Relaxed crystal structures

Cs2SnBr6 (Fm-3m), relaxed in rev-vdW-DF2:
{"group": "Fm-3m", "cell": {"a": 10.82}, "sites": [["Sn", "4a", 0, 0, 0], ["Cs", "8c", 0.25, 0.25, 0.25], ["Br", "24e", 0.2448, 0, 0]]}

Cs2ZrBr6 (Fm-3m), relaxed in rev-vdW-DF2:
{"group": "Fm-3m", "cell": {"a": 10.806}, "sites": [["Zr", "4a", 0, 0, 0], ["Cs", "8c", 0.25, 0.25, 0.25], ["Br", "24e", 0.2443, 0, 0]]}

Na2ZrBr6 (R-3), relaxed in rev-vdW-DF2:
{"group": "R-3", "cell": {"a": 7.147, "c": 18.472}, "sites": [["Zr", "3a", 0, 0, 0], ["Na", "6c", 0, 0, 0.3253], ["Br", "18f", 0.2928, -0.0153, 0.0838]]}

Ca2HgBr6 (R-3), relaxed in rev-vdW-DF2:
{"group": "R-3", "cell": {"a": 7.186, "c": 18.958}, "sites": [["Hg", "3a", 0, 0, 0], ["Ca", "6c", 0, 0, 0.3324], ["Br", "18f", 0.3288, -0.002, 0.0848]]}

Sr2HgBr6 (R-3), relaxed in rev-vdW-DF2:
{"group": "R-3", "cell": {"a": 7.543, "c": 18.611}, "sites": [["Sr", "6c", 0, 0, 0.3197], ["Hg", "3a", 0, 0, 0], ["Br", "18f", 0.0064, 0.3647, 0.7529]]}

Cs2TeBr6 (Fm-3m), relaxed in rev-vdW-DF2:
{"group": "Fm-3m", "cell": {"a": 10.9}, "sites": [["Te", "4a", 0, 0, 0], ["Cs", "8c", 0.25, 0.25, 0.25], ["Br", "24e", 0.2509, 0, 0]]}

Na2TeBr6 (R-3), relaxed in rev-vdW-DF2:
{"group": "R-3", "cell": {"a": 7.22, "c": 18.553}, "sites": [["Te", "3a", 0, 0, 0], ["Na", "6c", 0, 0, 0.3244], ["Br", "18f", 0.3014, -0.0178, 0.0858]]}

Ca2HgBr6 (Pnnm), relaxed in rev-vdW-DF2:
{"group": "Pnnm", "cell": {"a": 6.476, "b": 6.901, "c": 12.712}, "sites": [["Hg", "2a", 0, 0, 0], ["Ca", "4e", 0, 0, 0.3341], ["Br", "4g", 0.2488, 0.3469, 0], ["Br", "8h", 0.2534, 0.3486, 0.336]]}

Ca2HgBr6 (C2/m), relaxed in rev-vdW-DF2:
{"group": "C2/m", "cell": {"a": 7.187, "b": 12.472, "c": 6.758, "beta": 110.6}, "sites": [["Hg", "2a", 0, 0, 0], ["Ca", "4g", 0, 0.3333, 0], ["Br", "4i", 0.7552, 0, 0.2526], ["Br", "8j", 0.249, 0.1651, 0.2542]]}

Ca2CdBr6 (R-3), relaxed in rev-vdW-DF2:
{"group": "R-3", "cell": {"a": 7.163, "c": 18.91}, "sites": [["Cd", "3a", 0, 0, 0], ["Ca", "6c", 0, 0, 0.3322], ["Br", "18f", 0.3232, -0.0024, 0.0839]]}

Ca2CdBr6 (P-31m), relaxed in vdW-DF3-opt2:
{"group": "P-31m", "cell": {"a": 7.134, "c": 6.262}, "sites": [["Cd", "1a", 0, 0, 0], ["Ca", "2c", "1/3", "2/3", 0], ["Br", "6k", 0.3249, 0, 0.2533]]}

Ca2ZnBr6 (P-31m), relaxed in vdW-DF3-opt2:
{"group": "P-31m", "cell": {"a": 7.007, "c": 6.27}, "sites": [["Zn", "1a", 0, 0, 0], ["Ca", "2c", "1/3", "2/3", 0], ["Br", "6k", 0.3094, 0, 0.2467]]}

Ca2HgBr6 (C2/m), relaxed in rev-vdW-DF2:
{"group": "C2/m", "cell": {"a": 21.488, "b": 4.166, "c": 6.306, "beta": 89.32}, "sites": [["Hg", "2a", 0, 0, 0], ["Ca", "4i", 0.3352, 0, -0.0082], ["Br", "4i", 0.109, 0, 0.2634], ["Br", "4i", 0.4463, 0, 0.2508], ["Br", "4i", 0.779, 0, 0.2483]]}

SrCd2Br6 (P-31m), relaxed in rev-vdW-DF2:
{"group": "P-31m", "cell": {"a": 7.18, "c": 6.403}, "sites": [["Sr", "1a", 0, 0, 0], ["Cd", "2c", "1/3", "2/3", 0], ["Br", "6k", 0.3581, 0, 0.2511]]}

SrCd2Br6 (R-3), relaxed in vdW-DF3-opt2:
{"group": "R-3", "cell": {"a": 7.165, "c": 18.781}, "sites": [["Sr", "3a", 0, 0, 0], ["Cd", "6c", 0, 0, 0.3349], ["Br", "18f", 0.3605, 0.0029, 0.0854]]}

SrCd2Br6 (R-3), relaxed in rev-vdW-DF2:
{"group": "R-3", "cell": {"a": 7.188, "c": 18.962}, "sites": [["Sr", "3a", 0, 0, 0], ["Cd", "6c", 0, 0, 0.3346], ["Br", "18f", 0.3604, 0.0025, 0.0847]]}

SrCd2Br6 (C2/m), relaxed in rev-vdW-DF2:
{"group": "C2/m", "cell": {"a": 7.185, "b": 12.477, "c": 6.738, "beta": 110.58}, "sites": [["Sr", "2a", 0, 0, 0], ["Cd", "4g", 0, 0.3333, 0], ["Br", "4i", 0.7248, 0, 0.2564], ["Br", "8j", 0.2635, 0.1795, 0.2528]]}

SrCd2Br6 (Pbcn), relaxed in rev-vdW-DF2:
{"group": "Pbcn", "cell": {"a": 19.879, "b": 7.462, "c": 7.308}, "sites": [["Sr", "4c", 0, 0.2268, 0.75], ["Cd", "8d", 0.1678, 0.3478, 0.3703], ["Br", "8d", 0.0906, 0.0633, 0.4573], ["Br", "8d", 0.0805, 0.426, 0.0728], ["Br", "8d", 0.2635, 0.1315, 0.2064]]}
